Relaxed point defects in In2S3 (P-3m1)

Each is one defect in a periodic cell, named by the atoms that it adds and removes. Nearby atoms may have rearranged, and its site needn't be the most stable one. Unless it was free, the lattice is the bulk crystal's, which may come from another functional.

One S vacancy (In20S29, charge +2), relaxed in r2SCAN+rVV10:
49
Lattice="9.5017 -3.2915 0 5.701 3.2915 -9.0565 3.8007 6.583 9.0565" pbc="T T T"
S 14.848 0.113 -9.022
In 7.672 2.152 -7.299
In 11.501 2.241 -7.141
S 9.557 1.127 -6.032
S 7.54 4.305 -5.963
S 13.326 1.119 -5.898
S 11.546 2.171 -3.09
S 9.45 5.398 -3.053
S 13.371 5.364 -3.117
S 9.605 -1.114 -3.039
S 7.642 2.231 -3.008
S 3.926 2.266 -3.042
In 2.032 1.056 -1.944
In 9.589 1.129 -1.901
In 9.509 7.61 -1.867
In 5.756 1.082 -1.797
In 11.429 4.369 -1.846
In 7.774 4.288 -1.552
In 13.1 0.993 -1.539
In 15.182 4.639 -1.547
S 5.641 3.532 -0.196
S 7.356 6.547 -0.205
S 13.215 3.352 -0.115
S 11.2 0.148 0.009
S 3.518 0.223 0.006
S 9.501 3.295 0.032
S 11.145 6.665 -0.049
S 14.862 6.701 -0.009
S 7.337 0.134 0.066
In 5.792 5.434 1.708
In 9.505 -1.183 1.832
In 11.439 2.116 1.835
In 9.651 5.442 1.805
In 13.42 5.498 1.837
In 3.737 2.076 1.903
In 7.697 2.1 1.855
In 17.236 5.54 1.92
S 3.89 4.336 2.94
S 15.323 4.341 2.944
S 7.694 4.362 2.932
S 11.542 4.341 2.993
S 9.589 7.636 3.021
S 9.56 1 3.076
S 5.712 1.158 3.081
S 11.382 2.111 6.018
S 5.733 5.423 5.976
S 9.581 5.472 6.023
In 7.644 4.306 7.094
In 11.495 4.355 7.158

One In vacancy (In19S30, charge -3), relaxed in r2SCAN+rVV10:
49
Lattice="9.5017 -3.2915 0 5.701 3.2915 -9.0565 3.8007 6.583 9.0565" pbc="T T T"
In 11.505 2.183 -7.158
In 7.604 2.388 -7.154
S 9.492 1.084 -6.105
S 13.376 1.197 -6.016
S 7.393 4.504 -6.027
S 3.88 2.113 -2.999
S 7.678 2.219 -3.04
S 11.381 2.209 -3.032
S 15.158 2.174 -3.014
S 9.452 5.522 -3.004
S 13.25 5.504 -3.041
S 9.548 -1.106 -2.89
In 5.813 1.044 -1.825
In 13.264 1.063 -1.824
In 7.561 4.4 -1.755
In 11.362 4.407 -1.781
In 15.136 4.394 -1.794
In 9.456 7.737 -1.795
In 1.964 1.068 -1.684
In 9.513 1.115 -1.702
S 7.408 0.006 -0.097
S 11.679 0.06 -0.065
S 9.437 9.661 -0.064
S 3.644 -0.108 0.001
S 9.67 3.215 -0.019
S 5.924 3.284 0.015
S 13.468 3.334 -0.039
S 11.446 6.417 -0.027
S 7.675 6.477 -0.022
S 15.201 6.574 -0.039
In 5.733 5.51 1.669
In 9.521 5.519 1.736
In 13.308 5.475 1.702
In 11.229 2.124 1.944
In 7.57 2.213 1.862
In 17.172 5.664 1.903
In 3.573 2.232 1.957
S 9.363 0.96 2.898
S 15.239 4.412 2.936
S 5.58 1.155 2.979
S 11.414 4.409 2.988
S 3.818 4.5 2.99
S 7.609 4.463 2.998
S 9.544 7.677 2.999
S 11.325 2.2 6.024
S 9.499 5.425 5.994
S 5.693 5.49 6.029
In 7.592 4.404 7.291
In 11.385 4.385 7.352

One In vacancy (In19S30, charge -2, atomic moments summing to 0.6 μB), relaxed in r2SCAN+rVV10:
49
Lattice="9.5017 -3.2915 0 5.701 3.2915 -9.0565 3.8007 6.583 9.0565" pbc="T T T"
In 11.512 2.213 -7.28
In 7.658 2.3 -7.171
S 9.589 1.071 -6.087
S 13.471 1.278 -6.027
S 7.322 4.42 -6.015
S 7.672 2.231 -3.056
S 3.868 2.148 -2.993
S 11.439 2.212 -3.029
S 15.159 2.175 -3.011
S 9.471 5.505 -2.992
S 13.246 5.52 -3.02
S 9.536 -1.097 -2.893
In 5.806 1.059 -1.84
In 9.53 1.147 -1.765
In 13.292 1.069 -1.759
In 7.558 4.411 -1.763
In 11.374 4.407 -1.753
In 15.135 4.395 -1.812
In 9.442 7.73 -1.799
In 1.958 1.067 -1.715
S 7.398 0.038 -0.094
S 9.442 9.667 -0.072
S 3.632 -0.092 0.003
S 11.66 0.052 -0.034
S 9.698 3.17 -0.008
S 5.913 3.311 -0.006
S 13.524 3.371 -0.021
S 11.484 6.437 0.013
S 7.719 6.46 -0.006
S 15.26 6.625 -0.018
In 13.307 5.445 1.739
In 5.729 5.527 1.704
In 7.49 2.212 1.836
In 9.512 5.51 1.759
In 17.235 5.662 1.825
In 11.165 2.051 1.935
In 3.498 2.22 1.97
S 15.304 4.468 2.95
S 9.251 0.937 2.96
S 5.514 1.132 2.965
S 7.593 4.438 3.008
S 11.391 4.354 2.987
S 3.78 4.496 2.996
S 9.558 7.678 3.013
S 11.316 2.189 6.011
S 9.481 5.439 5.991
S 5.67 5.49 6.017
In 7.573 4.422 7.288
In 11.369 4.382 7.322

One interstitial S atom (In20S31, charge -2), relaxed in r2SCAN+rVV10:
51
Lattice="9.5017 -3.2915 0 5.701 3.2915 -9.0565 3.8007 6.583 9.0565" pbc="T T T"
In 11.479 2.214 -7.348
In 7.572 2.364 -6.691
S 13.258 1.035 -6.069
S 9.568 1.099 -6.065
S 7.459 4.467 -5.295
S 11.308 2.348 -3.128
S 13.268 5.487 -3.061
S 9.58 -1.097 -3.012
S 7.636 2.131 -2.964
S 3.828 2.182 -2.992
S 15.12 2.187 -2.964
S 9.441 5.475 -2.968
In 1.939 1.058 -1.868
In 13.158 1.175 -1.906
In 9.432 7.694 -1.887
In 5.755 1.021 -1.811
In 15.18 4.409 -1.779
In 9.571 1.105 -1.733
In 7.518 4.346 -1.704
In 11.388 4.466 -1.712
S 4.365 -0.313 -0.204
S 18.496 6.267 -0.223
S 11.498 0.585 -0.118
S 15.117 6.447 -0.074
S 5.795 3.223 -0.017
S 9.459 3.411 -0.013
S 13.332 3.414 -0.024
S 7.474 6.464 -0.012
S 11.331 6.541 -0.016
S 7.89 -0.054 0.063
S 1.944 1.051 0.706
In 7.584 2.213 1.644
In 13.263 5.521 1.629
In 17.011 5.434 1.666
In 5.725 5.457 1.689
In 9.526 5.504 1.682
In 11.398 2.279 1.762
In 9.539 -1.08 2.043
In 3.63 2.123 2.38
S 15.149 4.392 2.949
S 5.75 1.082 3.022
S 9.485 1.195 3.021
S 7.63 4.4 2.966
S 11.423 4.435 2.988
S 3.816 4.474 3.027
S 9.398 7.67 3.01
S 11.311 2.081 5.826
S 9.651 5.449 5.851
S 5.736 5.46 6.041
In 11.438 4.27 7.101
In 7.744 4.391 7.148

One interstitial In atom (In21S30, charge +3), relaxed in r2SCAN+rVV10:
51
Lattice="9.5017 -3.2915 0 5.701 3.2915 -9.0565 3.8007 6.583 9.0565" pbc="T T T"
In 7.611 2.136 -7.528
In 11.29 2.157 -7.322
S 7.494 4.327 -6.155
S 13.37 1.067 -6.149
S 9.413 1.151 -6.049
In 5.701 3.287 -4.576
S 13.222 5.432 -3.154
S 9.452 -1.077 -3.114
S 11.391 2.154 -3.085
S 9.377 5.461 -3.111
S 15.207 2.091 -3.007
S 7.535 2.243 -2.992
S 3.883 2.283 -2.974
In 11.287 4.402 -1.957
In 9.423 7.693 -1.955
In 1.804 1.099 -1.852
In 9.539 1.065 -1.812
In 15.077 4.473 -1.841
In 13.224 1.197 -1.693
In 5.703 1.084 -1.64
In 7.616 4.417 -1.635
S 11.549 -0.145 -0.084
S 7.756 0.019 -0.089
S 9.828 3.26 -0.058
S 11.736 6.564 -0.093
S 15.427 6.677 -0.054
S 3.89 0.055 -0.011
S 13.702 3.219 -0.048
S 7.972 6.56 -0.021
S 5.94 3.2 0.06
In 9.495 -1.085 1.548
In 17.036 5.463 1.581
In 3.824 2.172 1.703
In 9.418 5.389 1.756
In 13.25 5.542 1.807
In 7.478 2.147 1.913
In 11.263 2.241 1.922
In 5.613 5.515 1.926
S 9.469 7.778 2.916
S 5.595 1.008 3.048
S 9.41 1.011 2.98
S 3.676 4.348 2.968
S 7.538 4.404 3.047
S 11.334 4.473 3.029
S 15.186 4.486 2.981
S 5.627 5.527 5.923
S 11.269 2.169 5.973
S 9.409 5.566 6.015
In 7.505 4.368 7.076
In 11.33 4.423 7.136
S 3.936 6.54 8.94

One interstitial In atom (In21S30, charge +1), relaxed in r2SCAN+rVV10:
51
Lattice="9.5017 -3.2915 0 5.701 3.2915 -9.0565 3.8007 6.583 9.0565" pbc="T T T"
In 11.407 2.165 -7.197
In 7.557 1.88 -7.01
S 7.626 4.395 -6.715
S 9.562 1.04 -5.908
S 13.25 1.051 -5.91
S 9.293 -1.002 -3.152
S 4.017 2.313 -3.145
S 11.38 2.201 -3.027
S 9.5 5.499 -2.963
S 15.18 2.138 -2.891
S 13.282 5.496 -2.911
S 7.58 2.183 -2.835
In 5.666 0.978 -1.796
In 11.389 4.352 -1.768
In 9.48 7.728 -1.805
In 9.543 1.075 -1.724
In 13.227 1.1 -1.712
In 7.631 4.425 -1.691
In 15.18 4.37 -1.712
In 1.973 1.169 -0.48
S 4.202 -0.219 -0.004
S 9.396 3.445 0.046
S 18.734 6.356 -0.008
S 7.812 -0.028 0.125
S 11.361 0.474 0.06
S 13.316 3.403 0.059
S 7.499 6.501 0.07
S 15.191 6.494 0.084
S 11.357 6.72 0.084
S 5.464 3.185 0.194
In 5.697 5.433 1.733
In 13.26 5.515 1.711
In 7.63 2.221 1.791
In 9.428 5.448 1.807
In 17.112 5.499 1.788
In 11.415 2.26 1.909
In 9.287 -0.876 2.096
In 4.089 2.364 2.275
S 15.182 4.389 3.013
S 11.399 4.465 3.032
S 7.545 4.384 3.068
S 5.87 1.017 3.2
S 9.504 1.263 3.224
S 3.815 4.575 3.23
S 9.372 7.601 3.157
In 15.211 4.377 5.609
S 5.754 5.234 5.91
S 11.343 2.126 6.018
S 9.588 5.386 6.039
In 11.441 4.277 7.306
In 7.673 4.399 7.342

S in place of one In atom (In19S31, charge +1), relaxed in r2SCAN+rVV10:
50
Lattice="9.5017 -3.2915 0 5.701 3.2915 -9.0565 3.8007 6.583 9.0565" pbc="T T T"
In 7.578 2.177 -7.391
In 11.419 2.251 -7.39
S 9.544 1.156 -6.097
S 13.554 1.274 -6.002
S 7.321 4.566 -5.995
S 7.655 2.247 -3.068
S 3.834 2.174 -3.04
S 11.435 2.217 -3.038
S 15.172 2.165 -2.973
S 13.325 5.47 -3.032
S 9.478 -1.099 -2.902
S 9.509 5.475 -2.926
In 1.939 1.053 -1.85
In 5.775 1.134 -1.851
In 13.275 1.061 -1.777
In 9.527 1.16 -1.812
In 15.173 4.347 -1.767
In 7.576 4.393 -1.756
In 11.45 4.383 -1.761
In 9.475 7.715 -1.81
S 3.576 0.067 0.037
S 7.374 0.143 -0.035
S 11.555 0.117 -0.039
S 5.727 3.346 -0.015
S 13.382 3.414 0.032
S 11.527 6.515 0.009
S 15.366 6.699 0.024
S 9.48 9.66 -0.05
S 9.544 3.158 0.052
S 7.616 6.468 0.06
In 7.493 2.143 1.678
In 11.423 2.151 1.684
In 3.754 2.272 1.668
In 17.182 5.492 1.669
In 5.745 5.505 1.837
In 13.255 5.462 1.834
In 9.481 5.48 1.855
S 9.493 -1.084 2.148
S 9.462 0.811 3.048
S 5.564 1.105 2.986
S 7.622 4.268 3.026
S 11.356 4.297 3.028
S 3.794 4.409 3.008
S 15.28 4.492 2.994
S 9.541 7.713 3.018
S 11.333 2.135 6.013
S 5.676 5.459 5.975
S 9.446 5.488 6.05
In 11.333 4.33 7.23
In 7.543 4.364 7.224

In in place of one S atom (In21S29, charge +1), loosely relaxed in r2SCAN+rVV10:
50
Lattice="9.5017 -3.2915 0 5.701 3.2915 -9.0565 3.8007 6.583 9.0565" pbc="T T T"
In 11.332 2.22 -7.498
In 7.363 2.273 -7.336
S 13.46 0.901 -6.632
S 9.421 1.266 -6.188
S 7.711 4.307 -5.802
In 3.81 1.951 -5.467
S 9.534 5.261 -3.199
S 9.647 -1.074 -3.115
S 7.634 2.046 -3.083
S 15.344 2.275 -3.11
S 13.308 5.344 -3.11
S 3.894 2.283 -2.966
S 11.446 2.11 -2.943
In 9.445 7.425 -2.093
In 7.629 4.225 -1.924
In 15.36 4.51 -1.896
In 5.79 0.973 -1.764
In 13.487 1.314 -1.797
In 11.407 4.356 -1.767
In 9.51 1.026 -1.725
In 1.938 1.203 -1.715
S 9.402 3.289 -0.066
S 5.744 3.546 -0.13
S 11.17 6.435 -0.122
S 14.794 6.653 -0.096
S 7.46 0.155 0.012
S 3.804 0.384 -0.04
S 13.245 3.234 -0.005
S 7.67 7.141 -0.046
S 11.049 -0.141 0.138
In 18.295 6.321 0.274
In 7.594 2.184 1.678
In 11.482 2.234 1.749
In 5.694 5.519 1.653
In 9.53 5.481 1.673
In 13.253 5.651 1.682
In 3.864 2.073 1.934
In 9.778 -0.863 2.35
S 3.845 4.327 2.936
S 7.593 4.437 2.852
S 11.465 4.43 2.925
S 5.823 0.996 3.024
S 9.519 1.389 3.125
S 14.956 4.303 3.076
S 9.717 7.415 3.314
S 11.495 2.15 5.736
S 9.571 5.42 5.978
S 5.714 5.524 6.206
In 7.649 4.256 7.073
In 11.548 4.316 7.065

In in place of one S atom (In21S29, charge +3), relaxed in r2SCAN+rVV10:
50
Lattice="9.5017 -3.2915 0 5.701 3.2915 -9.0565 3.8007 6.583 9.0565" pbc="T T T"
In 7.666 2.157 -7.294
In 11.463 2.277 -7.117
S 7.463 4.432 -6.072
S 9.546 1.188 -5.966
S 13.403 1.204 -5.928
In 15.392 2.274 -4.114
S 11.561 2.205 -3.089
S 3.941 2.291 -3.058
S 13.412 5.356 -3.095
S 9.603 -1.093 -2.984
S 7.651 2.278 -3.019
S 9.436 5.393 -3.02
In 2.067 1.073 -1.963
In 9.615 1.189 -1.896
In 5.794 1.132 -1.811
In 11.455 4.409 -1.843
In 9.526 7.613 -1.848
In 13.201 1.049 -1.576
In 7.723 4.306 -1.515
In 15.177 4.588 -1.471
S 5.611 3.329 -0.087
S 13.191 3.268 -0.091
S 7.291 6.448 -0.097
S 11.267 0.113 -0.004
S 3.447 0.177 0.046
S 11.064 6.541 -0.013
S 18.584 6.559 0.027
S 14.788 6.667 0.032
S 7.331 0.004 0.088
S 9.398 3.124 0.063
In 9.445 -1.122 1.495
In 7.628 2.15 1.828
In 11.463 2.146 1.794
In 3.772 2.166 1.814
In 5.78 5.46 1.815
In 9.633 5.472 1.882
In 13.4 5.551 1.927
In 17.255 5.542 2.013
S 9.544 0.972 3.02
S 11.534 4.338 3.022
S 3.868 4.372 2.998
S 7.706 4.378 2.999
S 15.319 4.4 3.013
S 5.684 1.195 3.088
S 9.634 7.679 3.092
S 5.75 5.41 6.008
S 9.6 5.505 6.028
S 11.354 2.057 6.053
In 7.695 4.315 7.076
In 11.487 4.337 7.148

In in place of one S atom (In21S29, charge +5), relaxed in r2SCAN+rVV10:
50
Lattice="9.5017 -3.2915 0 5.701 3.2915 -9.0565 3.8007 6.583 9.0565" pbc="T T T"
In 11.633 2.278 -7.078
In 7.957 2.475 -6.724
S 13.521 1.137 -5.884
S 9.765 1.161 -5.795
S 7.739 4.648 -5.679
S 15.262 2.218 -3.186
S 13.32 5.312 -3.192
S 11.255 2.23 -3.015
S 9.443 -1.239 -2.865
S 3.797 2.193 -2.9
S 7.603 2.184 -2.911
S 9.548 5.625 -2.733
In 13.314 1.236 -2.087
In 15.246 4.37 -1.864
In 9.474 1.014 -1.786
In 7.486 4.391 -1.76
In 11.575 4.308 -1.693
In 5.701 1.157 -1.608
In 1.931 1.342 -1.544
In 9.811 7.163 -0.674
S 7.357 6.516 -0.181
S 13.292 2.928 -0.091
S 12.156 6.353 -0.087
S 15.571 6.523 0.035
S 7.325 0.01 0.076
S 10.948 -0.002 0.143
S 5.772 3.218 0.133
S 9.548 3.701 0.134
S 3.4 0.121 0.208
In 11.31 2.365 1.581
In 5.765 5.593 1.636
In 3.932 2.066 1.815
In 7.489 2.269 1.861
In 16.917 5.636 1.948
S 9.657 7.791 1.852
In 13.309 5.62 2.048
In 9.652 -0.829 2.199
In 9.479 5.221 2.293
S 3.776 4.425 2.758
S 9.501 1.437 3.078
S 15.179 4.363 3.1
S 5.73 1.137 3.234
S 11.545 4.37 3.208
S 7.385 4.483 3.214
In 3.574 4.519 5.152
S 11.122 2.428 5.836
S 9.319 5.616 6.064
S 5.281 5.465 6.738
In 7.517 4.229 6.921
In 11.2 4.502 7.299

In in place of one S atom (In21S29, charge -1), relaxed in r2SCAN+rVV10:
50
Lattice="9.5017 -3.2915 0 5.701 3.2915 -9.0565 3.8007 6.583 9.0565" pbc="T T T"
In 11.373 2.205 -7.303
In 7.484 2.145 -7.135
S 13.294 1.137 -6.075
S 9.458 1.134 -6.04
S 7.56 4.451 -6.026
S 9.51 -0.955 -3.223
S 9.468 5.225 -3.176
S 3.768 2.187 -2.991
S 7.536 2.154 -2.956
S 11.398 2.163 -2.974
S 15.171 2.183 -3.022
S 13.283 5.464 -3.022
In 9.499 7.367 -2.036
In 1.807 1.168 -1.871
In 5.649 1.042 -1.766
In 7.546 4.356 -1.757
In 11.402 4.356 -1.766
In 15.187 4.388 -1.771
In 9.487 1.088 -1.745
In 13.303 1.096 -1.733
S 11.247 6.45 -0.095
S 7.597 6.47 -0.089
S 4.057 0.018 0
S 5.668 3.305 0.022
S 9.495 3.285 0.005
S 13.341 3.25 -0.009
S 14.967 6.537 0.012
S 7.785 0.092 0.106
S 11.42 0.101 0.093
In 5.7 5.463 1.75
In 3.818 2.167 1.779
In 7.608 2.206 1.778
In 11.458 2.199 1.77
In 17.183 5.408 1.843
In 9.517 5.469 1.759
In 13.342 5.518 1.764
In 9.491 -0.807 2.041
S 5.727 1.095 3.032
S 3.831 4.371 3.031
S 7.603 4.399 2.99
S 11.465 4.4 2.97
S 15.232 4.38 2.988
S 9.536 1.331 3.189
S 9.477 7.526 3.209
S 11.435 2.112 6.027
S 5.702 5.417 6.087
S 9.537 5.421 6.052
In 11.52 4.417 7.139
In 7.623 4.348 7.321
In 3.821 6.573 9.051

In in place of one S atom (In21S29, charge -3), relaxed in r2SCAN+rVV10:
50
Lattice="9.5017 -3.2915 0 5.701 3.2915 -9.0565 3.8007 6.583 9.0565" pbc="T T T"
In 11.357 2.208 -7.312
In 7.514 2.252 -7.083
S 9.452 1.107 -6.037
S 13.154 1.179 -5.884
S 7.7 4.478 -5.857
S 9.522 -0.983 -3.211
S 3.813 2.173 -2.98
S 7.58 2.23 -2.982
S 11.362 2.223 -2.958
S 15.151 2.163 -3.003
S 9.492 5.5 -3.006
S 13.303 5.461 -3.01
In 1.842 1.033 -1.953
In 9.517 7.761 -1.935
In 9.472 1.072 -1.752
In 15.206 4.376 -1.761
In 5.718 1.064 -1.714
In 13.263 1.089 -1.731
In 7.582 4.422 -1.749
In 11.392 4.42 -1.732
In 9.503 -3.289 -0.004
S 3.967 -0.005 0.005
S 7.594 0.172 -0.01
S 11.494 0.153 0.005
S 5.653 3.287 0.01
S 9.5 3.297 0
S 13.345 3.296 -0.015
S 7.501 6.432 -0.01
S 11.41 6.412 0.006
S 15.038 6.584 -0.009
In 7.605 2.158 1.73
In 11.421 2.154 1.747
In 5.734 5.489 1.727
In 9.526 5.5 1.743
In 13.285 5.513 1.709
In 3.794 2.201 1.757
In 9.483 -1.184 1.933
In 17.157 5.541 1.937
S 5.696 1.115 3.007
S 9.508 1.078 3
S 11.42 4.349 2.974
S 3.849 4.412 3.002
S 7.634 4.355 2.955
S 15.189 4.405 2.977
S 9.475 7.559 3.199
S 11.301 2.097 5.853
S 5.846 5.394 5.876
S 9.546 5.47 6.034
In 11.484 4.323 7.076
In 7.641 4.368 7.31

In in place of one S atom (In21S29, charge +2, atomic moments summing to 0.6 μB), loosely relaxed in r2SCAN+rVV10:
50
Lattice="9.5017 -3.2915 0 5.701 3.2915 -9.0565 3.8007 6.583 9.0565" pbc="T T T"
In 11.366 2.221 -7.46
In 7.556 2.227 -7.395
S 13.45 0.919 -6.57
S 9.507 1.212 -6.132
S 7.702 4.268 -5.864
In 3.787 1.969 -5.414
S 9.535 5.283 -3.183
S 9.623 -1.093 -3.091
S 7.648 2.048 -3.085
S 15.336 2.254 -3.131
S 13.309 5.355 -3.111
S 11.463 2.102 -2.985
S 3.872 2.262 -2.926
In 9.479 7.441 -2.055
In 7.62 4.234 -1.927
In 15.327 4.468 -1.892
In 5.792 0.99 -1.776
In 13.482 1.31 -1.796
In 11.417 4.34 -1.802
In 9.539 1.047 -1.749
In 1.904 1.174 -1.691
S 9.412 3.314 -0.071
S 5.717 3.508 -0.128
S 11.153 6.572 -0.086
S 14.844 6.675 -0.113
S 7.428 0.079 -0.023
S 3.716 0.317 0.005
S 13.214 3.264 -0.014
S 7.581 7.044 -0.035
S 11.04 -0.124 0.11
In 18.173 6.23 0.337
In 5.734 5.514 1.647
In 7.628 2.192 1.682
In 9.534 5.483 1.684
In 13.33 5.611 1.7
In 11.489 2.255 1.776
In 3.881 2.088 1.934
In 9.785 -0.873 2.292
S 3.86 4.341 2.93
S 7.614 4.431 2.872
S 11.475 4.463 2.926
S 5.845 1.022 3.013
S 9.538 1.365 3.127
S 14.964 4.266 3.116
S 9.72 7.529 3.181
S 11.497 2.182 5.829
S 9.498 5.469 5.915
S 5.713 5.535 6.168
In 11.458 4.402 7.013
In 7.636 4.268 7.07

In in place of one S atom (In21S29, charge -2, atomic moments summing to 0.6 μB), relaxed in r2SCAN+rVV10:
50
Lattice="9.5017 -3.2915 0 5.701 3.2915 -9.0565 3.8007 6.583 9.0565" pbc="T T T"
In 11.362 2.204 -7.316
In 7.509 2.21 -7.115
S 9.456 1.115 -6.043
S 13.225 1.165 -5.981
S 7.638 4.472 -5.94
S 9.518 -0.973 -3.208
S 9.48 5.395 -3.086
S 3.8 2.176 -2.985
S 7.561 2.206 -2.977
S 11.383 2.202 -2.974
S 15.159 2.173 -3.012
S 13.294 5.476 -3.021
In 1.834 1.102 -1.902
In 9.508 7.584 -1.946
In 9.479 1.088 -1.762
In 7.571 4.399 -1.758
In 11.396 4.4 -1.759
In 15.189 4.382 -1.772
In 5.7 1.061 -1.721
In 13.278 1.088 -1.738
S 3.991 0.006 0.004
S 7.663 0.145 0.033
S 11.456 0.131 0.035
S 5.656 3.289 0.014
S 9.498 3.293 -0.003
S 13.342 3.29 -0.019
S 11.338 6.437 -0.039
S 7.542 6.451 -0.039
S 15.009 6.573 -0.009
In 5.721 5.489 1.733
In 13.299 5.518 1.715
In 3.812 2.193 1.767
In 7.605 2.178 1.755
In 11.43 2.178 1.755
In 9.521 5.486 1.756
In 9.492 -1.006 1.942
In 17.166 5.475 1.896
S 5.708 1.101 3.016
S 3.841 4.403 3.007
S 7.616 4.376 2.97
S 11.439 4.372 2.973
S 15.199 4.403 2.979
S 9.519 1.183 3.082
S 9.481 7.549 3.2
S 11.362 2.106 5.935
S 5.774 5.412 5.975
S 9.543 5.463 6.039
In 11.49 4.368 7.11
In 7.636 4.373 7.311
In 13.301 3.291 9.054
